Relaxed point defects in Ga2Se5 (C2)

Each is one defect in a periodic cell, named by the atoms that it adds and removes. Nearby atoms may have rearranged, and its site needn't be the most stable one. Unless it was free, the lattice is the bulk crystal's, which may come from another functional.

One interstitial Ga atom (Ga17Se40, charge -2, atomic moments summing to 0.7 μB), relaxed in r2SCAN+rVV10:
57
Lattice="5.3325 -7.6637 -7.3886 -5.3325 -7.6637 7.3886 -12.4321 0 -0.0427" pbc="T T T"
Se 3.68 -7.703 -6.475
Se 0.946 -9.605 -4.56
Ga -1.549 -9.594 -4.471
Ga -1.581 -5.761 -4.509
Se 0.905 -5.739 -4.531
Ga -7.701 -7.665 -4.413
Se -5.313 -7.486 -4.114
Se -1.789 -11.617 -3.116
Ga 0.667 -11.565 -3.082
Ga 0.548 -3.796 -3.052
Se -1.846 -7.666 -2.96
Ga 0.605 -7.658 -3.038
Se -8.429 -5.848 -3.013
Se -1.917 -3.789 -3.003
Se -8.071 -9.629 -2.918
Ga -5.551 -9.56 -2.891
Ga -5.922 -5.63 -2.209
Se -10.773 -11.516 -0.973
Se -4.188 -9.874 -1.023
Se -10.743 -7.739 -1.001
Se -10.797 -3.801 -1.023
Se -4.376 -13.444 -0.866
Se -3.913 -5.994 -0.892
Se -4.713 -1.902 -0.73
Se -6.984 -4.2 -0.348
Se -5.929 -11.706 -0.13
Se -12.404 -9.297 -0.069
Se 0.007 -1.589 -0.052
Se -0.009 -13.094 -0.001
Se -6.159 -7.975 -0.045
Se 0.009 -5.406 -0.04
Se -6.407 -0.205 0.086
Se -7.838 -9.525 0.721
Se -8.655 -5.572 0.652
Se -7.903 -13.234 0.786
Se -1.65 -11.519 0.935
Se -1.603 -7.683 0.929
Se -1.614 -3.842 0.934
Ga -5.234 -5.663 1.039
Se -8.182 -1.549 1.013
Ga -7.124 -5.783 2.508
Ga -6.827 -9.594 2.836
Se -4.349 -9.578 2.821
Se -10.492 -7.755 2.944
Se -10.499 -3.779 2.921
Ga -13.101 -11.562 3.037
Ga -12.964 -7.664 2.971
Ga -12.944 -3.835 2.978
Se -3.619 -5.762 3.085
Se -10.67 -11.659 3.271
Se -7.135 -7.591 4.235
Ga -4.672 -7.598 4.283
Ga -10.735 -5.769 4.412
Se -13.476 -9.563 4.456
Ga -10.986 -9.614 4.545
Se -13.177 -5.757 4.511
Se -16.115 -7.67 6.382

One interstitial Se atom (Ga16Se41, charge +2), loosely relaxed in r2SCAN+rVV10:
57
Lattice="5.3325 -7.6637 -7.3886 -5.3325 -7.6637 7.3886 -12.4321 0 -0.0427" pbc="T T T"
Se 3.406 -7.671 -6.386
Se -5.292 -7.633 -4.558
Ga -1.473 -9.635 -4.473
Se 1.017 -9.619 -4.396
Ga -7.759 -7.674 -4.413
Ga -1.553 -5.811 -4.347
Se 0.945 -5.799 -4.343
Se -1.821 -11.554 -2.955
Ga -5.551 -9.546 -3.044
Ga -5.612 -5.717 -3.027
Se -1.967 -3.838 -2.957
Ga 0.662 -11.574 -2.932
Se -8.036 -9.606 -2.948
Se -1.934 -7.759 -2.925
Ga 0.555 -7.726 -2.886
Se -8.096 -5.745 -2.919
Ga 0.512 -3.869 -2.914
Se -4.33 -13.534 -1.039
Se -4.409 -9.538 -0.987
Se -4.46 -5.76 -0.975
Se -4.453 -1.958 -0.972
Se -10.684 -11.26 -0.891
Se -10.867 -7.744 -0.79
Se -10.937 -3.816 -0.792
Se -9.94 -13.446 -0.08
Se -6.038 -11.134 -0.104
Se -6.088 -7.36 -0.088
Se -6.207 -3.616 -0.026
Se -0.09 -2.054 -0.021
Se -0.097 -9.362 0.063
Se -0.196 -5.685 0.089
Se -0.738 -13.407 0.234
Se -7.793 -9.651 0.727
Se -7.554 -13.4 0.764
Se -7.8 -5.759 0.781
Se -7.807 -1.958 0.799
Se -1.749 -7.637 0.895
Se -1.801 -3.987 0.93
Se -1.988 -11.538 1.015
Se -10.65 -11.492 2.82
Se -10.534 -7.692 2.809
Se -10.522 -3.803 2.822
Se -4.349 -9.669 2.942
Ga -6.836 -9.62 2.866
Ga -13.008 -7.644 2.923
Ga -6.792 -5.777 2.911
Ga -13.001 -3.829 2.912
Ga -13.129 -11.477 2.959
Se -4.288 -5.817 2.98
Ga -10.922 -9.581 4.331
Ga -10.814 -5.74 4.305
Se -13.396 -9.539 4.44
Se -7.219 -7.723 4.376
Ga -4.762 -7.736 4.411
Se -13.287 -5.738 4.41
Se -16.153 -8.031 6.473
Se -11.198 -7.564 7.167

One interstitial Se atom (Ga16Se41, charge +4), loosely relaxed in r2SCAN+rVV10:
57
Lattice="5.3325 -7.6637 -7.3886 -5.3325 -7.6637 7.3886 -12.4321 0 -0.0427" pbc="T T T"
Se 3.645 -7.603 -6.513
Se 1.006 -5.781 -4.474
Ga -1.547 -9.614 -4.376
Se 0.923 -9.622 -4.437
Se -5.238 -7.683 -4.393
Ga -7.743 -7.633 -4.45
Ga -1.467 -5.761 -4.422
Se -8.214 -9.563 -2.968
Ga -5.744 -9.632 -2.991
Ga 0.613 -7.666 -2.957
Ga -5.6 -5.73 -2.95
Se -1.836 -3.854 -2.953
Ga 0.664 -3.855 -2.954
Se -1.911 -11.512 -2.856
Ga 0.589 -11.495 -2.866
Se -1.867 -7.673 -2.927
Se -8.062 -5.748 -2.911
Se -4.157 -5.896 -1.015
Se -4.146 -1.864 -0.986
Se -10.695 -11.509 -0.862
Se -4.632 -9.616 -0.852
Se -10.729 -7.683 -0.889
Se -10.719 -3.949 -0.904
Se -4.624 -13.385 -0.841
Se -12.163 -5.805 -0.222
Se -6.235 -15.033 0.008
Se -12.339 -13.144 -0.018
Se -6.254 -11.47 0.009
Se -6.205 -7.914 0.026
Se -7.195 -3.884 0.002
Se -0.041 -1.522 0.021
Se -0.114 -9.494 0.118
Se -4.26 -3.875 0.346
Se -1.692 -3.819 0.731
Se -7.89 -13.459 0.828
Se -1.627 -11.49 0.875
Se -7.858 -9.528 0.85
Se -1.69 -7.787 0.906
Se -8.117 -5.811 1.035
Se -8.137 -1.946 0.999
Se -10.544 -11.5 2.938
Ga -13.274 -3.856 2.936
Se -10.763 -3.852 2.878
Ga -13.042 -11.494 2.973
Ga -6.769 -9.594 2.999
Se -4.302 -9.586 2.955
Ga -13.067 -7.703 2.952
Se -10.561 -7.686 3.036
Se -4.393 -5.745 2.988
Ga -6.852 -5.767 3.063
Se -13.542 -5.786 4.443
Ga -11.069 -5.722 4.417
Se -13.389 -9.607 4.507
Ga -10.929 -9.637 4.474
Se -7.171 -7.693 4.51
Ga -4.676 -7.696 4.487
Se -16.061 -7.683 6.557

One interstitial Se atom (Ga16Se41, charge -2), loosely relaxed in r2SCAN+rVV10:
57
Lattice="5.3325 -7.6637 -7.3886 -5.3325 -7.6637 7.3886 -12.4321 0 -0.0427" pbc="T T T"
Se -1.231 -7.751 -7.172
Se 3.524 -7.732 -6.576
Se -5.425 -7.647 -4.566
Ga -7.84 -7.723 -4.526
Ga -1.459 -9.571 -4.385
Se 1.013 -9.588 -4.407
Ga -1.482 -5.732 -4.351
Se 0.999 -5.697 -4.414
Ga -5.608 -9.556 -3.058
Se -1.861 -11.57 -3.01
Se -8.105 -9.657 -2.983
Se -8.23 -5.809 -3.029
Ga 0.607 -11.53 -2.896
Ga 0.723 -7.652 -2.925
Ga -5.737 -5.738 -2.867
Ga 0.612 -3.771 -2.923
Se -1.857 -3.735 -2.926
Se -1.713 -7.652 -2.846
Se -4.266 -6.489 -1.258
Se -4.555 -9.728 -0.949
Se -10.758 -3.786 -0.874
Se -4.401 -13.423 -0.829
Se -10.881 -11.462 -0.768
Se -10.718 -7.776 -0.827
Se -4.812 -2.084 -0.831
Se -6.569 -3.988 -0.512
Se -6.165 -7.769 -0.22
Se -6.105 -11.603 -0.088
Se -12.384 -9.411 -0.039
Se -0.007 -1.781 -0.031
Se -0.197 -13.249 0.072
Se -0.052 -5.583 0.057
Se -8.155 -5.973 0.463
Se -7.908 -9.748 0.786
Se -1.793 -11.551 0.887
Se -1.672 -7.563 0.937
Se -1.659 -3.935 0.926
Se -7.921 -13.365 0.975
Se -8.136 -1.633 1.116
Se -5.068 -4.721 1.329
Ga -6.973 -5.556 2.472
Ga -6.794 -9.563 2.799
Se -10.651 -11.557 2.928
Ga -13.126 -11.504 2.917
Se -4.308 -9.565 2.914
Se -10.485 -7.72 2.901
Ga -12.97 -7.627 2.942
Se -10.49 -3.853 2.875
Ga -12.968 -3.905 2.957
Se -3.653 -5.71 3.393
Se -7.107 -7.477 4.092
Se -13.462 -9.566 4.388
Ga -10.966 -9.606 4.394
Ga -4.687 -7.608 4.4
Se -13.149 -5.774 4.545
Ga -10.706 -5.785 4.463
Se -16.18 -7.729 6.511

One interstitial Se atom (Ga16Se41, charge -4), loosely relaxed in r2SCAN+rVV10:
57
Lattice="5.3325 -7.6637 -7.3886 -5.3325 -7.6637 7.3886 -12.4321 0 -0.0427" pbc="T T T"
Se 3.509 -7.728 -6.39
Ga -1.212 -9.716 -4.726
Se -5.302 -7.654 -4.521
Ga -1.425 -5.806 -4.453
Ga -7.765 -7.67 -4.384
Se 1.076 -5.752 -4.301
Se 1.311 -9.494 -4.129
Se -1.847 -11.565 -3.07
Se -1.824 -7.726 -3.054
Ga 0.61 -11.542 -2.981
Ga -5.505 -9.575 -2.973
Ga -5.605 -5.733 -3.018
Se -1.942 -3.855 -3.005
Se -8.099 -5.734 -2.917
Se -7.996 -9.573 -2.836
Ga 0.595 -7.64 -2.792
Ga 0.547 -3.861 -2.85
Se -4.39 -5.9 -1.068
Se -4.349 -1.803 -1.071
Se -4.245 -13.389 -1.042
Se -4.252 -9.735 -1.025
Se -10.889 -11.576 -0.832
Se -10.897 -7.654 -0.665
Se -10.911 -3.913 -0.739
Se -5.92 -7.62 -0.197
Se -6.048 -11.498 -0.055
Se -0.096 -13.216 0.055
Se -0.143 -9.361 0.098
Se -0.211 -5.541 0.148
Se -0.185 -1.732 0.139
Se -7.91 -3.733 0.188
Se -7.943 -6.379 0.713
Se -7.685 -13.372 0.801
Se -7.692 -9.747 0.762
Se -7.974 -1.335 0.794
Se -1.813 -11.566 0.944
Se -1.853 -7.737 1.002
Se -1.873 -3.862 1.057
Se -5.585 -3.825 1.193
Ga -6.545 -5.624 2.574
Se -10.627 -11.485 2.852
Ga -6.741 -9.608 2.896
Se -10.637 -7.657 2.851
Se -10.587 -3.82 2.853
Ga -13.107 -11.472 2.953
Ga -13.096 -7.627 2.992
Ga -13.059 -3.813 3.019
Se -4.241 -9.673 3.058
Se -4.025 -5.909 3.164
Se -7.154 -7.648 4.226
Ga -10.924 -9.573 4.383
Ga -10.834 -5.734 4.385
Se -13.425 -9.559 4.472
Ga -4.735 -7.737 4.523
Se -13.324 -5.731 4.542
Se -16.221 -7.786 6.638
Se -11.165 -7.675 7.168

One interstitial Se atom (Ga16Se41, charge +3, atomic moments summing to 0.7 μB), loosely relaxed in r2SCAN+rVV10:
57
Lattice="5.3325 -7.6637 -7.3886 -5.3325 -7.6637 7.3886 -12.4321 0 -0.0427" pbc="T T T"
Se 3.498 -7.68 -6.434
Ga -1.484 -9.641 -4.464
Se -5.233 -7.627 -4.52
Ga -1.685 -5.778 -4.454
Se 0.819 -5.799 -4.512
Se 1.013 -9.625 -4.389
Ga -7.696 -7.661 -4.45
Se -8.016 -9.573 -2.982
Ga -5.536 -9.58 -3.031
Se -1.97 -7.724 -2.978
Ga 0.514 -7.673 -2.968
Ga -5.591 -5.726 -2.964
Ga 0.497 -3.903 -3.006
Se -1.982 -3.833 -2.981
Ga 0.682 -11.56 -2.907
Se -1.793 -11.538 -2.902
Se -8.081 -5.758 -2.944
Se -4.424 -13.531 -0.951
Se -10.377 -11.234 -0.981
Se -4.459 -9.566 -0.928
Se -10.828 -7.692 -0.896
Se -4.443 -5.755 -0.914
Se -10.869 -3.906 -0.9
Se -4.47 -1.928 -0.895
Se -6.168 -11.088 -0.09
Se -6.069 -7.385 -0.058
Se -12.327 -2.088 -0.15
Se -0.815 -13.417 0.034
Se -12.435 -9.31 -0.034
Se -0.184 -5.687 0.072
Se -6.288 -3.733 0.052
Se -10.243 -13.265 0.3
Se -7.817 -13.368 0.657
Se -7.845 -9.541 0.767
Se -7.782 -5.744 0.821
Se -7.865 -2.037 0.833
Se -1.694 -7.719 0.862
Se -1.736 -3.935 0.896
Se -1.898 -11.528 0.986
Ga -13.069 -11.496 2.95
Se -10.593 -11.473 2.916
Se -4.365 -9.657 2.92
Ga -6.849 -9.583 2.895
Ga -13.02 -7.665 2.94
Se -10.548 -7.682 2.868
Ga -13.011 -3.846 2.922
Se -10.527 -3.845 2.866
Ga -6.767 -5.771 2.969
Se -4.276 -5.806 2.997
Se -13.403 -9.581 4.435
Ga -10.93 -9.562 4.399
Se -7.193 -7.707 4.429
Ga -4.723 -7.746 4.434
Se -13.362 -5.76 4.428
Ga -10.871 -5.749 4.378
Se -15.958 -8.094 6.397
Se -11.206 -7.693 7.144

One interstitial Se atom (Ga16Se41, charge +1, atomic moments summing to 0.7 μB), loosely relaxed in r2SCAN+rVV10:
57
Lattice="5.3325 -7.6637 -7.3886 -5.3325 -7.6637 7.3886 -12.4321 0 -0.0427" pbc="T T T"
Se 3.393 -7.669 -6.394
Se -5.248 -7.626 -4.575
Ga -1.5 -9.584 -4.521
Se 1.002 -9.558 -4.532
Ga -7.729 -7.678 -4.482
Ga -1.485 -5.778 -4.419
Se 0.995 -5.763 -4.447
Ga 0.625 -11.496 -3.081
Ga -5.521 -9.564 -3.082
Se -1.83 -11.51 -2.992
Se -7.987 -9.589 -2.987
Se -1.884 -7.727 -2.966
Ga 0.599 -7.679 -2.981
Ga -5.588 -5.741 -2.995
Se -8.071 -5.771 -2.942
Se -1.921 -3.888 -2.941
Ga 0.559 -3.905 -2.927
Se -10.538 -10.953 -1.158
Se -4.384 -13.459 -0.978
Se -4.44 -9.63 -0.989
Se -10.837 -7.652 -0.883
Se -4.456 -5.849 -0.939
Se -4.406 -2.039 -0.93
Se -10.858 -4.021 -0.841
Se -10.297 -13.018 -0.158
Se -12.203 -2.144 -0.17
Se -5.997 -15.062 -0.098
Se -6.088 -11.179 -0.094
Se -12.35 -9.38 -0.087
Se -6.143 -7.383 -0.05
Se -6.122 -3.561 -0.052
Se -0.824 -13.399 0.2
Se -0.452 -5.779 0.203
Se -7.688 -13.525 0.774
Se -7.834 -9.696 0.802
Se -7.828 -5.843 0.823
Se -7.819 -1.981 0.753
Se -1.914 -11.46 1.024
Se -1.781 -7.768 0.981
Se -1.886 -4.028 1.007
Se -10.537 -3.85 2.805
Se -10.608 -11.487 2.896
Ga -6.843 -9.626 2.926
Se -10.543 -7.706 2.862
Ga -6.81 -5.811 2.939
Ga -13.02 -3.865 2.913
Ga -13.078 -11.482 2.992
Se -4.364 -9.635 3.006
Ga -13.017 -7.689 2.988
Se -4.315 -5.857 3.027
Ga -10.834 -5.745 4.34
Ga -10.895 -9.584 4.415
Se -7.246 -7.729 4.446
Se -13.378 -9.574 4.507
Ga -4.778 -7.745 4.542
Se -13.305 -5.765 4.453
Se -16.106 -8.03 6.558

One interstitial Se atom (Ga16Se41, charge -1, atomic moments summing to 0.7 μB), loosely relaxed in r2SCAN+rVV10:
57
Lattice="5.3325 -7.6637 -7.3886 -5.3325 -7.6637 7.3886 -12.4321 0 -0.0427" pbc="T T T"
Se -0.9 -7.622 -7.319
Se 3.507 -7.733 -6.58
Se -5.356 -7.777 -4.708
Ga -7.823 -7.759 -4.559
Ga -1.479 -9.555 -4.428
Ga -1.492 -5.749 -4.418
Se 0.986 -5.739 -4.393
Se 1.001 -9.577 -4.321
Ga -5.669 -5.868 -3.21
Ga -5.582 -9.603 -3.08
Se -8.14 -5.825 -3.061
Se -1.911 -11.531 -2.99
Se -8.069 -9.648 -2.978
Se -1.894 -3.768 -2.99
Se -1.838 -7.649 -2.891
Ga 0.632 -7.644 -2.871
Ga 0.584 -3.806 -2.923
Ga 0.557 -11.472 -2.781
Se -4.488 -6.117 -1.245
Se -4.53 -9.645 -0.973
Se -10.799 -3.817 -0.872
Se -4.407 -13.517 -0.848
Se -10.771 -7.775 -0.793
Se -4.668 -2.095 -0.847
Se -10.885 -11.445 -0.691
Se -6.178 -7.613 -0.285
Se -6.523 -3.879 -0.325
Se -6.161 -11.449 -0.064
Se -12.431 -9.387 -0.007
Se -0.015 -1.796 -0.03
Se -0.231 -13.242 0.105
Se -0.121 -5.576 0.092
Se -8.123 -5.873 0.506
Se -7.877 -9.742 0.743
Se -7.844 -13.434 0.859
Se -1.845 -11.581 0.893
Se -1.741 -7.57 0.974
Se -1.71 -3.941 0.955
Se -8.015 -1.679 0.981
Se -4.945 -4.828 1.586
Ga -6.979 -5.571 2.568
Se -10.648 -11.526 2.821
Ga -6.793 -9.57 2.799
Ga -13.13 -11.503 2.898
Se -4.316 -9.586 2.928
Se -10.495 -7.757 2.902
Ga -12.984 -7.662 2.95
Se -10.498 -3.896 2.86
Ga -12.983 -3.918 2.966
Se -3.663 -5.699 3.543
Se -7.123 -7.509 4.127
Ga -10.943 -9.656 4.414
Se -13.437 -9.596 4.411
Ga -4.705 -7.667 4.445
Ga -10.718 -5.811 4.436
Se -13.155 -5.794 4.545
Se -16.168 -7.793 6.532

Ga in place of one Se atom (Ga17Se39, charge +1), loosely relaxed in r2SCAN+rVV10:
56
Lattice="5.3325 -7.6637 -7.3886 -5.3325 -7.6637 7.3886 -12.4321 0 -0.0427" pbc="T T T"
Se 3.781 -7.582 -6.57
Ga -1.51 -9.598 -4.459
Se -5.187 -7.684 -4.457
Ga -1.506 -5.778 -4.451
Se 0.983 -9.631 -4.437
Ga -7.662 -7.662 -4.443
Se 0.977 -5.787 -4.449
Se -1.889 -11.559 -2.96
Ga 0.593 -11.548 -2.975
Se -8.069 -9.591 -2.998
Ga -5.575 -9.616 -2.969
Ga 0.604 -3.86 -2.953
Se -1.87 -7.707 -2.937
Ga 0.606 -7.687 -2.936
Se -8.057 -5.78 -2.932
Ga -5.56 -5.77 -2.93
Se -1.867 -3.865 -2.942
Se -4.529 -13.496 -0.893
Se -10.739 -11.698 -0.942
Se -4.509 -9.671 -0.878
Se -10.746 -7.757 -0.89
Se -10.758 -3.852 -0.895
Se -4.518 -2.008 -0.892
Se -4.504 -5.84 -0.844
Ga -12.421 -13.213 -0.05
Se -6.218 -15.053 -0.024
Se -6.21 -11.227 -0.025
Se 0 -9.329 -0.004
Se -6.215 -7.411 -0.024
Se 0.004 -5.487 -0.005
Se -6.211 -3.565 -0.027
Se -0.002 -1.721 -0.001
Se -7.901 -13.494 0.843
Se -7.914 -9.669 0.829
Se -1.687 -7.76 0.842
Se -7.924 -5.842 0.794
Se -1.666 -3.843 0.845
Se -7.91 -2.008 0.839
Se -1.681 -11.712 0.887
Ga -13.017 -11.552 2.922
Se -10.537 -11.559 2.908
Ga -6.85 -9.617 2.921
Ga -13.036 -7.689 2.885
Se -10.56 -7.706 2.885
Ga -6.866 -5.769 2.878
Se -4.368 -5.779 2.881
Ga -13.03 -3.857 2.904
Se -10.559 -3.864 2.893
Se -4.356 -9.59 2.953
Se -13.411 -9.635 4.384
Ga -10.918 -9.598 4.407
Se -7.241 -7.682 4.407
Ga -4.766 -7.659 4.394
Se -13.406 -5.787 4.396
Ga -10.923 -5.778 4.401
Se -16.213 -7.573 6.522

Ga in place of one Se atom (Ga17Se39, charge +3), loosely relaxed in r2SCAN+rVV10:
56
Lattice="5.3325 -7.6637 -7.3886 -5.3325 -7.6637 7.3886 -12.4321 0 -0.0427" pbc="T T T"
Se 3.739 -7.792 -6.666
Ga -1.628 -9.691 -4.575
Se 0.856 -9.636 -4.649
Ga -7.77 -7.643 -4.54
Se -5.276 -7.638 -4.509
Ga -1.546 -5.764 -4.41
Se 0.913 -5.699 -4.33
Ga 0.584 -11.524 -3.079
Se -1.952 -7.76 -3.073
Se -1.923 -11.546 -2.999
Se -8.111 -9.61 -3.027
Ga 0.551 -7.784 -3.05
Se -8.168 -5.761 -3.02
Ga -5.698 -5.707 -3.042
Ga -5.664 -9.414 -2.916
Se -2.078 -3.898 -2.902
Ga 0.375 -3.972 -2.625
Se -10.702 -7.852 -1.081
Se -10.758 -11.508 -1.041
Se -4.535 -5.753 -0.961
Se -4.434 -9.508 -0.9
Se -4.674 -2.076 -0.864
Se -4.544 -13.61 -0.822
Se -11.724 -4.907 -0.305
Se -5.888 -7.724 -0.23
Se -6.203 -3.829 -0.17
Se -6.231 -15.074 -0.065
Se 0.017 -13.036 -0.105
Se -0.048 -9.248 -0.063
Se -12.193 -1.435 -0.106
Se -6.423 -11.427 0.116
Se -1.724 -11.55 0.75
Se -1.276 -3.879 0.694
Se -8.157 -2.07 0.717
Se -7.909 -13.313 0.808
Se -1.671 -7.652 0.758
Se -7.854 -9.661 0.885
Se -8.168 -5.982 0.859
Ga -9.571 -4.057 0.902
Ga -13.145 -11.493 2.826
Se -10.646 -11.503 2.846
Ga -13.124 -7.711 2.822
Se -4.452 -5.795 2.782
Se -10.606 -7.754 2.889
Ga -6.94 -5.789 2.886
Ga -13.02 -3.881 2.922
Ga -6.829 -9.638 3.027
Se -4.356 -9.773 3.245
Se -10.541 -3.884 3.158
Se -13.501 -9.613 4.372
Ga -11.044 -9.643 4.394
Ga -4.726 -7.621 4.407
Se -13.452 -5.787 4.384
Se -7.212 -7.684 4.45
Ga -10.995 -5.988 4.481
Se -15.964 -7.503 6.393

Ga in place of one Se atom (Ga17Se39, charge -1), loosely relaxed in r2SCAN+rVV10:
56
Lattice="5.3325 -7.6637 -7.3886 -5.3325 -7.6637 7.3886 -12.4321 0 -0.0427" pbc="T T T"
Se 3.67 -7.718 -6.594
Se 0.936 -9.62 -4.467
Ga -7.705 -7.686 -4.536
Se -5.213 -7.721 -4.484
Ga -1.528 -5.781 -4.452
Se 0.946 -5.799 -4.487
Ga -1.527 -9.609 -4.442
Se -8.08 -9.597 -3.015
Ga -5.602 -9.614 -2.978
Se -8.079 -5.781 -3.024
Ga -5.612 -5.769 -3.02
Ga 0.618 -3.865 -2.975
Se -1.887 -11.55 -2.935
Ga 0.609 -11.537 -2.933
Se -1.888 -7.702 -2.936
Ga 0.609 -7.702 -2.939
Se -1.871 -3.872 -2.939
Se -10.616 -11.45 -1.018
Se -10.722 -3.936 -0.954
Se -4.573 -13.499 -0.88
Se -4.554 -9.679 -0.875
Se -10.735 -7.727 -0.934
Se -4.558 -5.832 -0.916
Se -4.551 -1.97 -0.844
Se -12.37 -5.598 -0.092
Se -6.26 -15.057 -0.005
Se -6.259 -11.218 -0.014
Se -0.008 -9.526 0.006
Se -6.243 -7.392 -0.034
Se -6.243 -3.558 -0.023
Se -0.03 -1.654 -0.031
Ga -11.719 -13.177 0.611
Se -1.592 -11.536 0.817
Se -1.666 -7.774 0.827
Se -7.942 -5.834 0.826
Se -1.657 -3.929 0.828
Se -7.961 -13.494 0.857
Se -7.946 -9.651 0.853
Se -7.945 -2.015 0.859
Ga -13.079 -11.487 2.88
Se -10.55 -11.482 2.927
Ga -6.86 -9.608 2.938
Se -4.391 -9.615 2.897
Ga -13.053 -7.693 2.865
Se -10.562 -7.688 2.907
Ga -6.861 -5.762 2.911
Se -4.385 -5.772 2.889
Ga -13.052 -3.852 2.875
Se -10.561 -3.884 2.911
Se -13.418 -9.595 4.41
Ga -10.937 -9.569 4.439
Se -7.233 -7.682 4.428
Ga -4.746 -7.683 4.39
Se -13.438 -5.785 4.38
Ga -10.962 -5.777 4.409
Se -16.115 -7.694 6.42

Ga in place of one Se atom (Ga17Se39, charge -3), loosely relaxed in r2SCAN+rVV10:
56
Lattice="5.3325 -7.6637 -7.3886 -5.3325 -7.6637 7.3886 -12.4321 0 -0.0427" pbc="T T T"
Se 3.462 -7.563 -6.487
Ga -7.786 -7.705 -4.559
Se -5.276 -7.688 -4.527
Se 0.948 -5.876 -4.532
Ga -1.474 -9.586 -4.448
Se 0.992 -9.646 -4.419
Ga -1.444 -5.706 -4.38
Se -1.901 -11.528 -2.985
Se -8.108 -9.585 -2.971
Ga -5.646 -9.581 -3.002
Ga 0.614 -7.659 -2.972
Se -8.09 -5.78 -2.992
Ga -5.628 -5.763 -3.018
Ga 0.616 -11.548 -2.889
Se -1.894 -7.711 -2.938
Se -1.921 -3.865 -2.907
Ga 0.879 -3.886 -2.599
Se -4.522 -1.967 -0.951
Se -4.564 -13.445 -0.936
Se -10.762 -11.614 -0.901
Se -4.529 -9.678 -0.929
Se -10.785 -7.71 -0.915
Se -4.526 -5.788 -0.945
Ga -10.201 -3.901 -0.485
Se -11.915 -1.959 -0.268
Se -6.161 -3.593 -0.09
Se -6.287 -15.089 -0.023
Se -6.204 -11.26 -0.04
Se -0.027 -9.386 -0.005
Se -6.205 -7.458 -0.025
Se -12.359 -5.393 -0.028
Se -0.322 -13.429 0.142
Se -7.891 -5.799 0.792
Se -1.697 -3.853 0.824
Se -7.865 -1.964 0.828
Se -7.89 -13.475 0.898
Se -1.772 -11.529 0.883
Se -7.842 -9.603 0.895
Se -1.834 -7.958 0.877
Ga -13.097 -7.669 2.817
Se -10.598 -7.669 2.849
Ga -13.115 -11.503 2.905
Se -10.62 -11.52 2.851
Se -4.356 -9.561 2.913
Ga -6.84 -5.784 2.914
Se -4.371 -5.74 2.901
Ga -13.118 -3.821 2.854
Se -10.619 -3.842 2.885
Ga -6.762 -9.67 3.014
Se -13.408 -9.58 4.413
Ga -10.946 -9.585 4.354
Se -7.192 -7.686 4.447
Ga -4.692 -7.693 4.382
Se -13.449 -5.776 4.361
Ga -10.986 -5.758 4.382
Se -16.037 -7.666 6.431

Ga in place of one Se atom (Ga17Se39, charge -2, atomic moments summing to 0.6 μB), relaxed in r2SCAN+rVV10:
56
Lattice="5.3325 -7.6637 -7.3886 -5.3325 -7.6637 7.3886 -12.4321 0 -0.0427" pbc="T T T"
Se 3.461 -7.54 -6.463
Se 0.925 -5.854 -4.554
Ga -7.784 -7.703 -4.516
Se -5.28 -7.676 -4.514
Ga -1.491 -9.605 -4.433
Se 0.977 -9.634 -4.426
Ga -1.51 -5.737 -4.417
Se -8.11 -9.594 -2.959
Ga -5.643 -9.573 -2.993
Ga 0.61 -7.674 -2.951
Se -8.088 -5.763 -2.982
Ga -5.621 -5.764 -2.992
Se -1.881 -11.533 -2.936
Ga 0.64 -11.543 -2.867
Se -1.888 -7.703 -2.933
Se -1.861 -3.87 -2.917
Ga 0.82 -3.898 -2.949
Se -4.566 -13.487 -0.919
Se -10.715 -11.575 -0.899
Se -4.576 -9.638 -0.896
Se -10.738 -7.708 -0.923
Se -4.54 -5.827 -0.903
Se -4.528 -1.988 -0.905
Ga -10.588 -3.866 -0.785
Se -11.89 -1.879 -0.181
Se -12.373 -9.425 -0.065
Se -6.248 -15.052 -0.036
Se -6.281 -11.214 -0.028
Se -6.235 -7.398 -0.03
Se -12.314 -5.471 0.029
Se -6.205 -3.562 -0.025
Se -0.351 -13.437 0.171
Se -1.605 -3.85 0.828
Se -7.922 -13.49 0.866
Se -1.723 -11.516 0.881
Se -7.917 -9.641 0.885
Se -1.79 -7.97 0.874
Se -7.914 -5.804 0.865
Se -7.901 -2.007 0.858
Se -4.382 -9.571 2.831
Ga -13.075 -7.68 2.82
Ga -13.059 -11.495 2.907
Se -10.573 -11.526 2.883
Se -10.569 -7.685 2.871
Se -4.362 -5.741 2.902
Ga -13.076 -3.829 2.884
Se -10.579 -3.837 2.916
Ga -6.816 -9.646 2.981
Ga -6.827 -5.776 2.959
Se -13.386 -9.585 4.418
Ga -10.925 -9.586 4.385
Ga -4.665 -7.7 4.379
Se -13.434 -5.782 4.367
Ga -10.97 -5.762 4.381
Se -7.16 -7.707 4.473
Se -15.951 -7.671 6.387
